Relaxed structures: BiIn on amorphous SiO2

The learned potential PET-MAD made the oxide and the electrode by melting and quenching. DFT then relaxed the atoms toward forces of 0.1 eV/Å.

A periodic stack of oxide and electrode (Bi20In19O68Si34), relaxed in r2SCAN:
141
Lattice="10.5 0 0 0 10.5 0 0 0 26.2722" pbc="T T T"
O 1.343 3.416 0.012
Si 4.911 1.302 0.118
Si 1.765 7.524 0.198
O 1.291 5.974 0.328
O 6.044 7.91 0.274
O 3.485 1.973 0.424
Si 4.575 8.653 0.429
O 8.528 9.056 0.432
O 7.818 3.418 0.648
Si 2.282 2.775 1.137
Si 7.425 8.129 1.141
O 5.973 1.617 1.288
O 1.351 8.49 1.438
O 8.217 6.791 1.678
Si 7.325 2.333 1.819
O 1.289 1.803 1.955
O 4.218 8.788 1.992
O 8.421 1.172 2.183
O 2.908 3.854 2.186
O 6.885 8.864 2.467
Si 1.08 9.064 2.954
O 10.004 9.572 2.953
Si 5.38 8.97 3.062
Si 8.503 6.416 3.225
O 6.934 3.008 3.259
Si 9.087 0.352 3.448
Si 1.248 1.419 3.529
O 1.866 10.393 3.522
O 9.685 5.329 3.692
O 5.35 10.42 3.747
Si 3.036 3.827 3.809
O 7.119 5.936 3.927
O 1.649 7.838 3.874
O 10.221 1.35 4.091
O 5.14 7.761 4.074
O 2.061 2.597 4.321
O 4.528 3.423 4.253
O 9.145 7.526 4.298
O 2.698 5.323 4.367
O 7.919 10.469 4.546
Si 6.043 3.023 4.631
Si 6.343 0.079 5.03
Si 2.214 6.767 4.962
Si 9.833 6.243 5.107
O 6.108 1.619 5.473
Si 7.088 5.651 5.542
O 6.598 4.122 5.69
Si 5.053 7.845 5.678
O 0.8 6.395 5.764
O 3.434 7.438 5.864
O 5.766 9.341 6.007
O 8.631 5.773 6.132
O 6.039 6.679 6.26
In 0.889 1.933 7.741
In 9.229 10.404 7.886
In 8.525 2.928 8.397
Bi 3.65 1.216 8.759
In 6.491 0.18 9.069
Bi 10.254 7.703 9.096
Bi 3.794 8.252 9.083
In 5.735 3.387 9.159
Bi 3.231 4.981 9.229
In 0.281 4.678 9.273
In 7.877 5.915 9.991
Bi 10.281 1.23 10.661
In 8.677 9.134 11.194
Bi 1.78 8.585 11.3
Bi 5.707 8.247 11.508
In 2.728 1.095 11.617
In 8.248 2.895 11.961
Bi 5.804 0.954 12.13
Bi 2.438 4.161 12.138
Bi 5.684 4.536 12.156
Bi 9.885 5.275 12.65
In 3.354 6.721 13.263
In 7.268 6.758 13.766
Bi 9.613 8.869 14.112
In 8.239 1.09 14.395
Bi 2.484 9.702 14.412
Bi 0.855 1.955 14.526
In 5.646 9.533 14.863
In 5.765 3.969 15.471
Bi 8.868 4.455 15.577
In 0.788 6.244 15.787
Bi 2.761 3.984 16.081
Bi 4.529 6.84 16.089
In 7.783 7.457 16.652
In 3.475 0.969 16.799
Bi 6.495 1.3 16.804
In 9.172 10.062 17.119
Bi 1.904 8.657 17.179
Bi 0.61 1.806 17.505
O 2.838 9.753 20.181
O 2.875 2.108 20.323
O 4.164 4.607 20.313
O 7.382 0.466 20.433
O 4.517 7.365 20.466
O 9.482 9.18 20.597
O 5.347 2.323 20.869
Si 4.04 8.881 20.898
O 5.138 10.094 20.939
Si 2.477 0.67 20.966
Si 3.942 3.142 21.018
O 0.867 0.635 21.114
Si 6.04 0.926 21.243
Si 4.436 5.916 21.273
Si 8.134 9.822 21.305
Si 10.406 9.997 21.711
O 7.072 8.77 21.956
O 5.74 5.463 22.21
O 3.156 5.976 22.288
O 9.067 0.111 22.432
O 3.243 0.658 22.429
O 3.499 8.603 22.406
O 3.406 3.438 22.544
O 6.585 1.155 22.767
O 0.706 9.078 22.76
Si 3.099 4.8 23.415
Si 3.644 9.883 23.38
Si 6.472 8.663 23.485
O 5.231 9.723 23.799
Si 5.81 5.666 23.868
O 5.809 7.275 23.893
O 1.676 4.85 24.19
Si 6.928 1.648 24.266
O 7.924 2.924 24.268
O 7.858 8.792 24.298
Si 0.955 9.314 24.345
O 4.392 5.045 24.409
O 2.466 9.935 24.511
O 7.043 5.175 24.84
O 5.502 1.923 25.006
O 10.198 10.145 24.961
O 0.958 7.919 25.123
O 7.722 0.625 25.243
Si 8.637 9.809 25.277
Si 8.14 4.063 25.413
O 9.683 4.655 25.393
Si 0.821 4.764 25.593
O 3.363 7.741 26.126
O 4.7 10.2 26.241

A periodic stack of oxide and electrode (Bi20In19O68Si34), relaxed in r2SCAN:
141
Lattice="10.5 0 0 0 10.5 0 0 0 27.1358" pbc="T T T"
O 4.278 0.627 0.152
O 3.296 4.196 0.664
O 5.933 9.197 0.92
O 0.18 8.168 1.098
Si 7.319 8.394 1.067
Si 1.157 6.893 1.291
O 8.475 9.463 1.408
Si 4.884 10.326 1.393
O 0.316 5.525 1.549
O 0.201 0.202 1.998
O 2.318 1.954 1.975
O 3.625 9.51 2.01
Si 3.058 3.422 2.093
Si 9.943 9.273 2.051
O 7.156 7.259 2.244
O 5.61 0.939 2.326
O 0.014 2.924 2.444
O 2.08 7.369 2.55
Si 0.872 1.533 2.642
Si 0.489 4.454 2.761
O 4.444 3.193 2.885
O 4.598 7.187 2.93
O 2.096 4.341 3.026
Si 3.359 8.244 2.982
Si 6.08 7.587 3.41
Si 5.179 1.907 3.543
O 9.724 8.688 3.558
O 6.177 9.216 3.728
O 10.242 5.184 3.96
O 1.097 1.091 4.202
O 6.407 2.518 4.426
O 3.226 8.922 4.45
O 4.22 1.032 4.508
O 9.138 2.535 4.665
O 6.342 7.245 5.002
O 7.874 4.788 5.064
Si 7.679 3.149 5.154
Si 9.466 8.596 5.163
Si 9.403 5.394 5.311
Si 6.453 8.888 5.343
Si 3.804 10.187 5.312
O 9.477 7.007 5.626
O 8.018 9.233 5.641
Si 0.985 0.452 5.694
O 0.109 9.573 5.801
O 5.185 9.652 6.072
O 2.508 0.132 6.211
Si 9.666 2.749 6.236
O 10.112 4.338 6.388
O 0.255 1.62 6.615
O 8.063 2.718 6.735
In 6.578 7.758 8.428
In 3.52 8.305 9.484
Bi 1.277 6.333 9.796
In 4.984 2.839 9.912
Bi 1.36 10.452 9.856
Bi 5.711 10.483 9.946
Bi 1.86 3.145 9.952
Bi 8.555 6.069 10.1
Bi 5.098 5.747 10.247
In 9.441 3.232 10.468
In 8.468 0.603 11.073
In 9.904 8.613 11.188
In 3.395 0.432 11.812
In 6.313 8.109 11.752
In 6.476 2.916 12.569
In 2.163 6.216 12.653
In 1.073 3.568 13.066
Bi 8.778 4.617 13.57
Bi 4.952 5.742 13.805
In 8.351 7.739 13.812
Bi 10.192 0.905 13.906
Bi 3.747 2.473 14.008
Bi 4.09 9.008 13.979
Bi 7.03 0.281 14.161
Bi 0.858 8.483 14.213
Bi 1.88 5.766 16.177
Bi 8.479 3.687 16.564
Bi 8.246 8.342 16.797
In 3.087 0.607 16.897
Bi 5.99 5.666 16.935
In 9.892 0.834 16.951
In 5.222 8.963 16.95
Bi 6.41 1.233 17.117
In 4.236 3.346 17.135
In 1.221 2.993 17.221
In 1.131 8.974 17.474
Bi 9.923 6.088 17.883
Bi 3.435 7.122 18.33
In 8.288 10.253 19.178
O 0.875 3.41 19.879
O 3.166 2.337 20.675
O 5.644 1.184 20.912
O 6.78 5.897 20.881
O 1.027 0.811 21.021
Si 1.578 2.337 20.961
O 9.257 4.459 21.142
O 0.746 8.54 21.125
Si 0.372 4.383 21.159
Si 4.595 2.38 21.406
O 5.245 3.836 21.395
O 0.941 5.877 21.497
Si 8.215 5.602 21.653
O 9.088 6.959 21.771
Si 0.901 9.969 21.933
Si 0.188 7.246 21.961
Si 5.955 5.104 22.095
O 1.097 3.317 22.197
Si 5.585 0.536 22.431
O 4.871 9.591 22.565
O 2.236 9.863 22.847
O 10.032 10.005 22.835
O 4.506 1.721 22.912
O 7.384 4.918 22.924
O 4.847 5.788 23.03
O 6.961 0.633 23.267
O 0.338 7.672 23.552
Si 3.589 9.352 23.567
O 3.502 7.792 23.973
Si 9.891 8.919 24.07
O 8.447 8.229 24.317
O 0.582 1.878 24.367
Si 4.539 6.614 24.396
Si 7.048 0.742 24.901
O 5.942 7.3 24.854
O 3.878 10.207 24.894
O 8.523 1.298 25.318
Si 7.187 8.204 25.343
O 10.309 9.869 25.338
Si 10.132 1.008 25.422
O 5.756 1.598 25.397
O 3.872 5.624 25.509
O 6.789 9.764 25.496
O 3.048 2.087 25.554
Si 1.494 2.527 25.607
Si 4.25 1.029 25.747
O 1.601 4.144 25.819
Si 2.716 5.11 26.56
O 0.474 1.715 26.674
O 7.632 7.656 26.798
O 2.063 6.498 27.128

A periodic stack of oxide and electrode (Bi20In19O68Si34), relaxed in r2SCAN:
141
Lattice="10.5 0 0 0 10.5 0 0 0 27.5607" pbc="T T T"
Si 2.64 5.7 0.321
Si 1.11 9.934 0.342
O 0.361 2.533 0.367
O 0.519 8.471 0.591
Si 10.438 6.991 0.806
O 1.128 5.894 0.891
O 3.48 4.801 1.4
Si 3.52 3.163 1.495
O 6.042 8.633 1.472
O 1.008 0.355 1.671
Si 0.77 1.96 1.84
O 9.495 7.072 2.099
O 4.779 2.492 2.242
O 2.161 2.679 2.252
O 6.629 0.538 2.552
Si 6.48 9.418 2.821
O 10.077 2.213 2.911
Si 5.84 1.798 3.243
O 7.922 8.831 3.365
Si 9.059 7.654 3.533
O 6.728 3.03 3.826
O 5.18 9.197 3.81
O 2.77 0.284 4.293
O 8.356 6.432 4.314
O 10.462 7.963 4.361
Si 9.94 2.647 4.474
O 9.977 4.269 4.537
O 5.181 1.097 4.556
Si 4.287 10.236 4.697
O 4.205 4.68 4.857
O 0.748 1.989 5.15
O 2.003 6.175 5.223
O 8.572 2.209 5.299
Si 9.081 5.389 5.311
Si 7.215 3.19 5.382
Si 2.128 1.242 5.476
Si 0.778 7.199 5.59
O 3.271 2.293 5.891
Si 3.441 5.751 5.901
Si 4.288 3.521 6.044
O 7.83 4.585 5.96
O 3.998 9.614 6.166
O 5.845 3.036 6.286
O 10.097 6.253 6.256
O 1.46 8.305 6.544
O 4.178 6.985 6.569
O 1.808 0.312 6.77
O 3.539 4.543 7.111
Si 2.604 9.377 7.064
In 10.378 1.661 8.314
Bi 6.83 0.038 8.372
In 4.918 6.523 8.516
In 3.058 9.33 9.646
Bi 9.168 6.376 9.81
In 6.71 4.809 9.885
Bi 9.502 9.692 9.903
In 0.376 4.089 10.126
Bi 2.525 1.841 10.427
Bi 5.77 2.031 10.366
Bi 2.706 5.854 10.615
Bi 5.961 8.738 10.581
Bi 8.944 2.041 11.129
Bi 1.322 8.394 11.835
In 5.439 5.652 12.355
In 3.956 10.284 12.422
In 8.682 6.223 12.707
In 2.935 3.579 12.84
In 8.494 9.115 12.871
In 5.713 2.706 13.567
Bi 0.448 4.711 14.103
Bi 8.319 1.287 14.273
In 1.94 7.208 14.586
Bi 4.91 7.517 14.825
In 7.165 5.094 14.864
Bi 1.04 0.653 15.051
In 4.445 0.603 15.258
In 3.667 3.708 15.804
Bi 8.18 8.042 16.158
Bi 0.759 8.683 16.893
Bi 1.09 5.069 17.121
Bi 7.012 0.221 17.173
In 9.387 2.057 17.244
In 6.247 3.311 17.195
In 3.848 9.21 17.531
In 8.588 4.937 17.572
Bi 4.471 6.156 17.591
Bi 1.83 1.959 17.654
Bi 7.171 7.212 18.822
O 7.682 1.714 20.662
O 10.042 2.972 20.847
O 10.217 0.293 21.126
Si 9.247 1.604 21.254
O 0.21 8.115 21.329
O 0.723 5.385 21.48
Si 10.456 4.031 21.998
Si 10.477 9.524 22.142
O 6.151 0.228 22.165
Si 7.078 1.567 22.222
Si 0.75 6.85 22.217
O 8.639 1.598 22.781
O 9.15 4.546 22.847
O 2.236 7.245 22.757
O 0.851 3.16 23.05
O 4.041 9.172 23.026
O 9.112 9.384 23
O 1.337 9.667 23.077
O 6.254 2.584 23.207
Si 5.396 9.971 23.405
O 10.254 6.784 23.504
Si 2.572 8.654 23.52
O 6.585 8.989 23.964
Si 9.513 5.486 24.133
Si 8.153 9.379 24.288
O 4.936 0.669 24.417
Si 5.527 2.183 24.624
Si 0.659 3.215 24.664
O 8.084 0.337 24.964
O 4.455 3.312 25.033
O 0.151 4.72 25.009
O 8.22 5.882 25.012
O 2.643 8.407 25.13
O 10.053 2.248 25.314
O 2.016 2.722 25.348
O 8.776 8.388 25.386
O 6.465 2.071 25.941
Si 3.25 3.401 26.11
Si 8.336 7.044 26.151
Si 7.465 0.88 26.356
O 2.8 4.913 26.465
O 4.867 8.766 26.525
Si 3.294 8.5 26.621
O 0.278 0.174 26.73
Si 10.096 1.641 26.803
O 6.989 7.366 26.963
O 9.514 6.568 27.124
O 6.912 10.107 27.148
O 8.577 1.526 27.315
Si 6.193 8.704 27.429
O 2.636 9.746 27.415
O 3.568 2.635 27.505
O 3.168 7.181 27.549

A periodic stack of oxide and electrode (Bi20In19O68Si34), relaxed in r2SCAN:
141
Lattice="10.5 0 0 0 10.5 0 0 0 26.5595" pbc="T T T"
Si 7.679 3.901 0.217
O 6.407 4.9 0.173
Si 4.873 5.316 0.5
O 0.435 2.702 0.666
O 9.048 4.63 0.68
O 2.989 1.954 0.778
O 8.955 9.401 1.07
O 7.452 2.696 1.283
O 1.057 5.202 1.27
O 4.738 6.71 1.323
Si 3.712 7.961 1.335
Si 10.398 4.069 1.367
O 4.267 4.173 1.46
Si 3.864 2.687 1.909
O 2.278 7.479 1.905
O 10.116 7.25 2.016
O 5.193 1.791 2.097
Si 1.043 6.51 2.237
O 4.304 9.141 2.261
Si 9.453 8.661 2.42
Si 6.674 2.194 2.612
O 10.11 3.863 2.958
O 2.932 2.831 3.22
O 8.126 8.581 3.339
O 0.115 9.394 3.28
O 7.524 1.011 3.371
O 6.447 3.348 3.749
O 7.352 6.067 3.733
O 0.81 1.278 3.839
O 1.047 5.944 3.768
Si 4.593 9.311 3.826
Si 7.186 7.633 4.222
O 5.013 0.321 4.252
Si 0.197 4.646 4.269
O 5.696 8.22 4.279
Si 1.929 2.331 4.37
Si 0.272 10.41 4.524
O 3.204 9.172 4.65
Si 7.959 0.848 4.955
O 1.187 3.611 5.032
O 9.318 0.07 5.176
O 9.463 5.102 5.211
Si 7.963 5.687 5.232
O 2.783 1.462 5.426
Si 6.684 3.209 5.356
O 8.063 2.361 5.533
O 7.807 7.255 5.723
Si 2.812 10.347 5.729
Si 5.336 0.696 5.823
O 1.215 9.998 5.804
O 6.853 0.092 5.905
O 5.481 2.315 6.011
O 6.944 4.667 5.99
O 4.173 10.43 6.697
In 3.122 4.447 8.231
In 8.819 9.651 8.311
Bi 0.761 6.347 8.625
In 8.456 2.104 9.209
In 6.567 7.792 9.299
Bi 1.252 9.467 9.421
In 5.873 4.712 9.65
Bi 1.021 2.384 9.781
In 8.917 5.083 9.892
Bi 4.335 9.664 10.736
Bi 4.049 2.54 10.856
In 4.004 6.625 10.892
Bi 7.632 10.291 11.186
In 1.631 5.116 11.292
Bi 8.149 7.112 11.898
In 6.974 2.917 11.964
Bi 0.582 8.323 12.108
In 10.465 0.787 12.344
In 9.856 3.66 12.41
In 5.799 5.678 13.329
Bi 4.181 8.497 13.738
In 6.724 0.184 14.033
Bi 3.446 3.273 14.072
Bi 2.179 0.445 14.513
In 10.154 4.714 15.135
In 1.474 7.377 15.111
In 6.386 2.831 15.227
Bi 8.875 8.677 15.265
Bi 9.478 1.599 15.424
Bi 7.418 5.669 15.871
In 5.913 8.835 16.208
Bi 2.195 4.371 16.581
Bi 4.687 0.929 17.137
In 1.751 10.029 17.412
Bi 9.271 10.191 17.869
Bi 2.578 7.083 18.052
Bi 5.564 7.077 18.508
Bi 6.325 10 19.313
O 5.108 3.91 19.558
In 3.303 9.952 19.985
O 2.76 2.167 20.462
O 7.653 3.104 20.512
O 10.48 3.177 20.606
Si 3.884 3.421 20.582
Si 6.233 3.879 20.809
O 2.589 4.452 20.801
O 9.208 0.959 21.086
Si 1.554 3.176 21.086
Si 9.047 2.577 21.212
O 0.081 9.031 21.151
O 6.594 5.358 21.386
O 8.744 6.881 21.434
O 5.044 3.203 21.771
Si 9.903 10.314 21.979
Si 9.733 7.97 22.098
Si 7.533 6.258 22.347
O 1.447 2.901 22.678
O 8.828 2.897 22.778
O 8.915 9.261 22.782
O 0.388 0.497 23.067
O 6.862 7.542 23.067
O 0.096 7.175 23.215
O 2.375 5.11 23.523
O 8.113 5.324 23.527
Si 1.407 3.89 23.941
Si 8.823 3.956 23.999
O 3.472 7.39 24.038
O 5.19 9.391 24.174
O 10.376 4.264 24.323
Si 6.521 8.408 24.39
Si 0.634 0.023 24.604
O 1.278 9.048 24.579
Si 2.867 6.058 24.718
Si 0.525 7.62 24.723
Si 4.34 8.297 25.046
O 2.092 3.383 25.299
O 8.006 3.367 25.266
O 7.567 9.21 25.281
O 9.741 0.012 25.412
O 1.488 6.553 25.441
O 5.702 7.425 25.416
O 1.602 0.946 25.454
O 9.726 7.841 25.65
O 3.916 5.408 25.748
Si 8.979 9.235 26.027
Si 1.749 2.245 26.379
O 3.547 8.617 26.412

A periodic stack of oxide and electrode (Bi20In19O68Si34), relaxed in r2SCAN:
141
Lattice="10.5 0 0 0 10.5 0 0 0 26.8119" pbc="T T T"
O 6.11 4.83 0.039
Si 1.139 6.479 0.246
O 1.771 2.205 0.434
Si 0.821 3.538 0.616
O 5.045 8.477 0.731
O 7.844 10.053 0.711
O 1.34 5.025 0.949
O 1.319 10.137 0.934
O 0.707 7.588 1.354
Si 6.015 5.534 1.481
O 7.259 6.646 1.628
O 4.531 6.152 1.704
O 10.233 3.261 1.801
Si 4.396 7.758 2.022
Si 1.423 8.904 1.992
Si 7.895 10.472 2.241
O 2.935 8.401 2.284
O 6.623 1.005 2.35
O 9.365 0.593 2.564
O 6.589 4.723 2.812
Si 7.73 5.922 3.043
O 9.248 5.383 3.075
Si 10.009 3.97 3.246
O 5.265 7.963 3.345
O 7.649 9.266 3.297
O 0.718 9.452 3.367
Si 10.487 0.37 3.731
Si 5.894 1.174 3.762
O 1.175 1.508 3.899
O 4.629 2.161 3.974
O 0.962 4.117 3.989
O 9.121 3.047 4.24
Si 6.605 8.347 4.164
O 7.462 6.914 4.285
O 5.44 10.248 4.404
O 7.046 1.706 4.767
Si 1.375 2.822 4.891
O 9.637 0.558 5.132
Si 9.361 2.128 5.577
Si 4.172 2.176 5.561
O 2.813 3.033 5.577
O 6.301 8.59 5.76
O 3.972 0.677 6.136
O 0.31 2.656 6.123
Si 5.267 9.978 6.11
Si 6.766 1.862 6.361
O 5.428 2.819 6.451
O 8.265 2.354 6.778
O 6.409 0.401 6.941
In 1.145 7.215 6.981
In 6.931 6.754 7.335
Bi 4.105 5.792 7.564
In 1.066 10.355 8.027
Bi 3.845 8.761 8.124
In 9.142 8.476 8.347
In 9.101 5.212 8.562
In 1.455 5.105 9.157
Bi 2.237 2.187 9.8
In 8.72 0.453 9.857
In 6.544 8.733 9.988
Bi 5.585 5.676 10.327
In 7.939 3.19 10.399
Bi 0.999 8.431 10.757
In 3.797 10.058 11.112
Bi 8.88 6.854 11.165
In 4.822 2.729 11.347
In 2.877 6.209 11.558
Bi 0.413 1.18 11.951
In 0.29 4.376 12.089
In 6.64 0.548 12.21
In 8.234 2.525 13.551
Bi 6.796 5.235 13.636
Bi 3.744 4.383 13.738
Bi 6.967 8.402 13.656
Bi 3.666 8.233 13.857
Bi 10.394 8.484 14.115
Bi 3.72 1.027 14.211
In 1.287 3.652 15.498
Bi 5.977 1.488 16.344
Bi 9.239 2.28 16.353
Bi 10.496 6.354 16.351
Bi 7.501 5.585 16.601
In 4.387 7.028 16.747
Bi 6.733 8.836 16.738
In 4.604 4.109 16.822
In 2.077 8.776 16.779
Bi 9.724 9.696 16.842
Bi 2.542 1.357 17.033
O 9.25 4.687 19.603
O 1.147 6.008 19.946
O 1.19 3.279 19.993
Si 0.296 4.623 20.229
O 2.373 0.852 20.956
O 2.391 8.488 20.985
Si 8.659 5.012 21.143
Si 1.47 2.22 21.227
Si 1.825 6.919 21.167
O 8.543 6.623 21.289
O 9.502 9.06 21.301
O 10.48 1.484 21.407
O 7.325 4.291 21.698
O 2.972 5.872 21.684
O 10.133 4.562 21.771
Si 2.271 9.934 21.815
Si 9.963 0.008 21.963
Si 9.552 7.616 22.094
O 0.59 7.116 22.171
O 2.252 3.255 22.314
O 4.766 4.044 22.534
O 0.853 9.995 22.645
O 8.567 0.334 22.684
Si 3.22 4.578 22.668
Si 6.331 3.766 22.903
O 3.326 10.104 23.029
O 6.674 2.179 23.143
O 9.107 7.495 23.64
Si 7.957 1.377 23.733
O 9.165 2.421 24.077
O 2.989 5.324 24.131
O 6.659 4.523 24.281
O 2.436 8.089 24.319
Si 2.887 9.665 24.539
Si 3.162 6.744 24.933
O 7.685 0.537 25.089
O 4.729 7.121 25.153
Si 9.249 7.202 25.225
O 1.841 0.194 25.272
O 4.212 9.7 25.449
O 6.67 8.74 25.516
Si 9.478 2.641 25.647
O 8.153 6.087 25.672
Si 7.299 4.715 25.75
O 0.136 6.582 25.793
O 9.171 8.719 25.815
O 0.149 3.702 25.949
Si 5.16 8.486 25.938
Si 7.883 9.686 25.98
O 8.13 3.377 26.208
O 10.088 1.231 26.279
O 2.611 6.715 26.45
Si 1.151 0.796 26.631

A periodic stack of oxide and electrode (Bi20In19O68Si34), relaxed in r2SCAN:
141
Lattice="10.5 0 0 0 10.5 0 0 0 25.1883" pbc="T T T"
Si 6.46 9.91 0.01
Si 6.342 4.681 0.329
O 8.74 2.451 0.525
Si 3.599 5.811 0.483
O 2.733 4.478 0.873
O 5.109 5.498 0.917
O 5.141 9.667 0.928
Si 3.793 0.107 0.963
Si 0.1 6.976 0.982
O 8.982 7.149 1.038
O 7.726 9.848 1.001
O 0.375 5.384 1.081
O 0.678 2.708 1.344
O 3.162 7.121 1.295
O 2.515 9.689 1.313
O 7.534 4.842 1.424
Si 1.32 4.196 1.613
Si 9.685 2.205 1.816
Si 8.148 6.193 2.049
O 3.9 1.266 2.107
Si 2.424 8.293 2.106
O 0.862 7.823 2.158
O 9.545 0.644 2.34
Si 8.05 10.446 2.466
O 7.102 1.223 2.728
O 6.947 7.025 2.733
O 9.195 3.185 3.006
O 1.415 4.245 3.234
O 9.283 5.896 3.155
O 5.407 3.086 3.437
O 3.191 8.615 3.519
Si 4.209 1.921 3.571
O 7.702 9.357 3.642
O 3.203 6.12 3.947
Si 6.509 1.983 4.024
Si 7.054 7.905 4.085
O 2.832 2.33 4.319
O 5.24 1.021 4.538
Si 3.884 7.532 4.529
Si 9.189 3.205 4.625
Si 1.623 3.382 4.596
Si 9.42 6.146 4.733
O 5.495 7.855 4.666
O 7.778 2.404 4.979
O 0.203 2.653 5.007
O 0.476 6.562 5.063
O 8.206 7.219 5.068
Si 2.062 6.095 5.187
O 9.083 4.666 5.338
O 2.009 4.54 5.694
O 2.953 7.318 5.919
In 5.846 4.827 7.053
In 4.579 2.34 7.8
Bi 1.62 1.036 7.962
In 7.863 10.056 8.229
In 8.699 7.251 8.379
In 5.825 7.25 8.68
Bi 4.375 9.882 8.756
In 9.39 1.753 9.33
In 0.484 8.98 9.361
Bi 8.064 4.359 9.589
In 2.909 7.25 9.583
In 0.426 5.778 9.68
Bi 4.487 4.625 9.961
Bi 1.702 3.11 10.137
Bi 6.252 1.607 10.232
In 2.456 0.16 11.068
Bi 7.633 8.655 11.127
Bi 9.756 0.351 12.189
In 6.234 5.912 12.744
Bi 9.885 7.351 12.739
Bi 2.605 7.68 12.665
Bi 9.001 4.243 12.894
In 5.377 8.771 13.154
Bi 4.375 1.201 13.39
In 7.339 1.739 13.382
Bi 1.401 2.619 13.644
In 2.793 5.289 14.398
In 9.621 9.723 15.095
In 2.218 8.858 15.454
Bi 6.868 8.215 15.815
In 9.597 6.939 16.029
Bi 8.096 4.302 16.05
Bi 5.205 5.452 16.247
Bi 4.58 0.204 16.347
Bi 7.689 1.062 16.311
Bi 1.179 1.104 16.367
In 0.543 3.975 16.715
In 3.57 3.025 16.851
Bi 2.028 6.455 17.165
O 7.283 9.689 19.437
O 9.167 1.077 19.722
O 1.542 1.383 19.902
O 6.437 6.86 19.885
O 6.71 1.867 20.142
O 4.151 2.124 20.129
Si 7.7 0.585 20.268
Si 6.823 8.375 20.332
O 1.121 5.254 20.442
Si 0.019 1.444 20.534
O 5.611 4.328 20.561
Si 5.505 2.718 20.826
Si 2.81 1.688 20.92
Si 6.244 5.731 21.109
O 10.346 2.961 21.155
O 5.768 9.076 21.409
Si 1.065 3.979 21.52
O 7.972 8.201 21.52
O 0.103 0.285 21.637
O 2.352 3.022 21.734
Si 1.375 6.297 21.708
O 2.871 6.862 21.652
O 7.681 5.289 21.752
O 7.696 0.224 21.886
O 3.16 0.475 21.939
O 0.425 7.554 22.054
O 5.326 6.503 22.218
O 5.351 2.459 22.443
Si 7.098 9.284 22.409
O 1.109 5.048 22.775
Si 3.947 7.125 22.831
Si 0.054 0.095 23.216
O 7.726 2.47 23.282
Si 8.245 5.371 23.277
O 3.782 8.706 23.283
Si 3.047 10.17 23.346
Si 10.124 7.81 23.447
O 8.923 6.782 23.528
O 9.561 9.346 23.548
O 1.477 10.03 23.692
O 10.184 1.549 23.826
Si 6.22 2.25 23.794
O 9.328 4.234 23.767
O 6.77 8.919 23.942
Si 9.062 2.677 24.142
O 3.569 6.19 24.101
O 6.916 5.351 24.179
O 6.215 0.788 24.427
O 3.591 0.579 24.6
O 0.588 7.53 24.728
O 5.848 3.211 25.05
